Relaxed crystal structures

SrZrP2 (R-3m), relaxed in r2SCAN:
{"group": "R-3m", "cell": {"a": 3.936, "c": 20.681}, "sites": [["Sr", "3a", 0, 0, 0], ["Zr", "3b", 0, 0, 0.5], ["P", "6c", 0, 0, 0.2369]]}

Sr3GaP3 (Cmce), relaxed in r2SCAN:
{"group": "Cmce", "cell": {"a": 18.817, "b": 6.41, "c": 12.428}, "sites": [["Sr", "8f", 0, 0.1779, 0.149], ["Sr", "16g", 0.1766, 0.1901, 0.8692], ["Ga", "8d", 0.4138, 0, 0], ["P", "8f", 0, 0.2031, 0.3985], ["P", "16g", 0.1586, 0.2045, 0.6195]]}
